Relaxed structures: Fm-3m Al(111) on Pm-3m YPt3(111)

13 cells of Al(111) on 3 of YPt3(111), with [3-41] along [1-21]; the film is strained by −1.2% and −1.2% in the plane and +1.2% along its normal. The learned potential PET-MAD placed the film on the substrate, for up to three pairs of terminations. DFT then relaxed up to 6 Å on each side of the interface, with the rest of the substrate held and the rest of the film rigid, and the same atoms of each slab alone.

The interface (Al78Pt45Y15), relaxed in r2SCAN+rVV10:
138
Lattice="0 10.014 0 -8.6724 -5.007 0 0 0 38.4" pbc="T T F"
Y -2.893 -1.665 7.404
Y -5.784 3.342 7.404
Y -0.003 3.342 7.404
Pt -7.237 -4.174 7.631
Pt -5.783 -1.649 7.632
Pt -7.216 0.832 7.631
Pt -4.346 0.833 7.631
Pt -1.435 0.832 7.631
Pt -2.893 3.358 7.632
Pt -4.325 5.839 7.631
Pt -1.456 5.84 7.631
Pt -0.002 8.365 7.632
Pt -7.247 -2.49 9.936
Pt -4.318 -2.489 9.936
Y -5.781 0.002 9.944
Pt -2.891 -0.019 9.936
Y 0 0.002 9.944
Pt -7.209 2.518 9.936
Pt -4.356 2.517 9.936
Pt -1.427 2.518 9.936
Pt -5.782 4.988 9.936
Y -2.89 5.009 9.944
Pt 0 4.988 9.936
Pt -1.465 7.524 9.936
Y -5.782 -3.338 12.286
Pt -7.227 -0.834 12.286
Pt -4.336 -0.834 12.286
Pt -1.445 -0.834 12.286
Pt -5.782 1.669 12.286
Y -2.891 1.669 12.286
Pt 0 1.669 12.286
Pt -7.227 4.173 12.286
Pt -4.336 4.173 12.286
Pt -1.445 4.173 12.286
Pt -2.891 6.676 12.286
Y 0 6.676 12.286
Pt -7.186 -4.141 14.646
Pt -4.339 0.809 14.621
Pt -1.456 0.844 14.618
Pt -8.669 3.319 14.634
Pt -2.867 3.316 14.601
Pt -4.356 5.846 14.635
Pt -1.409 5.866 14.628
Y -8.671 -1.656 14.72
Pt -5.796 -1.685 14.679
Pt -7.232 0.842 14.661
Y -5.765 3.342 14.656
Y -2.901 8.316 14.656
Y -8.639 -4.982 16.8
Y -2.853 5.002 16.792
Y -5.791 0.008 16.942
Pt -2.884 -0.018 17
Pt -4.187 2.416 16.974
Pt -7.196 2.558 17.076
Pt -4.503 7.383 17.133
Pt -0.02 5.225 17.165
Pt -7.316 -2.493 17.293
Pt -1.484 2.485 17.314
Pt -5.727 4.957 17.279
Pt -1.415 7.61 17.263
Al -3.353 -1.599 18.989
Al -5.071 2.979 19.107
Al -2.927 1.119 19.165
Al -5.969 -2.411 19.344
Al -8.04 -0.726 19.29
Al -1.473 6.219 19.34
Al -0.163 1.716 19.358
Al -7.535 1.949 19.399
Al -2.208 3.675 19.444
Al -6.936 4.825 19.425
Al -4.197 5.643 19.366
Al -0.826 8.955 19.446
Al -5.431 0.223 19.818
Al -2.432 -0.577 21.567
Al -6.401 3.268 21.634
Al -3.059 6.769 21.634
Al -7.75 -2.123 21.658
Al -1.749 2.097 21.661
Al -3.785 4.058 21.675
Al -1.071 4.79 21.696
Al -5.753 5.995 21.662
Al -0.4 7.489 21.678
Al -8.424 -4.819 21.757
Al -5.061 -1.377 21.819
Al -7.115 0.581 21.799
Al -4.36 1.415 21.787
Al -7.329 -3.637 24.03
Al -6.662 -0.941 24.03
Al -3.994 -0.171 24.03
Al -1.325 0.6 24.03
Al -8.664 0.985 24.03
Al -5.995 1.755 24.03
Al -3.327 2.525 24.03
Al -0.658 3.296 24.03
Al -7.997 3.681 24.03
Al -5.328 4.451 24.03
Al -2.66 5.221 24.03
Al -4.661 7.147 24.03
Al -1.993 7.918 24.03
Al -6.218 -2.482 26.353
Al -3.549 -1.711 26.353
Al -8.219 -0.556 26.353
Al -5.551 0.214 26.353
Al -2.882 0.985 26.353
Al -0.214 1.755 26.353
Al -7.552 2.14 26.353
Al -4.883 2.91 26.353
Al -2.215 3.681 26.353
Al -6.885 4.836 26.353
Al -4.216 5.607 26.353
Al -1.548 6.377 26.353
Al -0.881 9.073 26.353
Al -8.44 -4.796 28.669
Al -7.772 -2.099 28.669
Al -5.104 -1.329 28.669
Al -2.436 -0.559 28.669
Al -7.105 0.597 28.669
Al -4.437 1.367 28.669
Al -1.768 2.137 28.669
Al -6.438 3.293 28.669
Al -3.77 4.063 28.669
Al -1.101 4.833 28.669
Al -5.771 5.989 28.669
Al -3.103 6.759 28.669
Al -0.434 7.529 28.669
Al -7.324 -3.636 31.005
Al -6.656 -0.94 31.005
Al -3.988 -0.17 31.005
Al -1.319 0.601 31.005
Al -8.658 0.986 31.005
Al -5.989 1.756 31.005
Al -3.321 2.526 31.005
Al -0.652 3.297 31.005
Al -7.991 3.682 31.005
Al -5.322 4.452 31.005
Al -2.654 5.222 31.005
Al -4.655 7.148 31.005
Al -1.987 7.918 31.005

The strained slab of Fm-3m Al(111) alone (Al78), relaxed in r2SCAN+rVV10:
78
Lattice="0 10.014 0 -8.6724 -5.007 0 0 0 25.6" pbc="T T F"
Al -6.133 -2.517 7.003
Al -3.464 -1.747 7.003
Al -8.134 -0.591 7.003
Al -5.465 0.179 7.003
Al -2.797 0.949 7.003
Al -0.129 1.72 7.003
Al -7.467 2.105 7.003
Al -4.798 2.875 7.003
Al -2.13 3.645 7.003
Al -6.8 4.801 7.003
Al -4.131 5.571 7.003
Al -1.463 6.341 7.003
Al -0.796 9.037 7.003
Al -8.372 -4.816 9.347
Al -7.704 -2.12 9.347
Al -5.036 -1.35 9.347
Al -2.368 -0.579 9.347
Al -7.037 0.576 9.347
Al -4.369 1.347 9.347
Al -1.7 2.117 9.347
Al -6.37 3.272 9.347
Al -3.702 4.043 9.347
Al -1.033 4.813 9.347
Al -5.703 5.968 9.347
Al -3.035 6.739 9.347
Al -0.366 7.509 9.347
Al -7.263 -3.65 11.639
Al -6.596 -0.954 11.639
Al -3.927 -0.183 11.639
Al -1.259 0.587 11.639
Al -8.597 0.972 11.639
Al -5.929 1.742 11.639
Al -3.26 2.513 11.639
Al -0.592 3.283 11.639
Al -7.93 3.668 11.639
Al -5.262 4.438 11.639
Al -2.593 5.209 11.639
Al -4.595 7.134 11.639
Al -1.926 7.905 11.639
Al -6.151 -2.494 13.963
Al -3.483 -1.724 13.963
Al -8.152 -0.569 13.963
Al -5.484 0.202 13.963
Al -2.816 0.972 13.963
Al -0.147 1.742 13.963
Al -7.485 2.127 13.963
Al -4.817 2.898 13.963
Al -2.148 3.668 13.963
Al -6.818 4.824 13.963
Al -4.15 5.594 13.963
Al -1.481 6.364 13.963
Al -0.814 9.06 13.963
Al -8.373 -4.808 16.279
Al -7.706 -2.112 16.279
Al -5.037 -1.342 16.279
Al -2.369 -0.572 16.279
Al -7.039 0.584 16.279
Al -4.37 1.354 16.279
Al -1.702 2.125 16.279
Al -6.372 3.28 16.279
Al -3.703 4.05 16.279
Al -1.035 4.821 16.279
Al -5.704 5.976 16.279
Al -3.036 6.746 16.279
Al -0.368 7.517 16.279
Al -7.257 -3.649 18.614
Al -6.59 -0.953 18.614
Al -3.921 -0.182 18.614
Al -1.253 0.588 18.614
Al -8.591 0.973 18.614
Al -5.923 1.743 18.614
Al -3.254 2.514 18.614
Al -0.586 3.284 18.614
Al -7.924 3.669 18.614
Al -5.256 4.439 18.614
Al -2.587 5.21 18.614
Al -4.588 7.136 18.614
Al -1.92 7.906 18.614
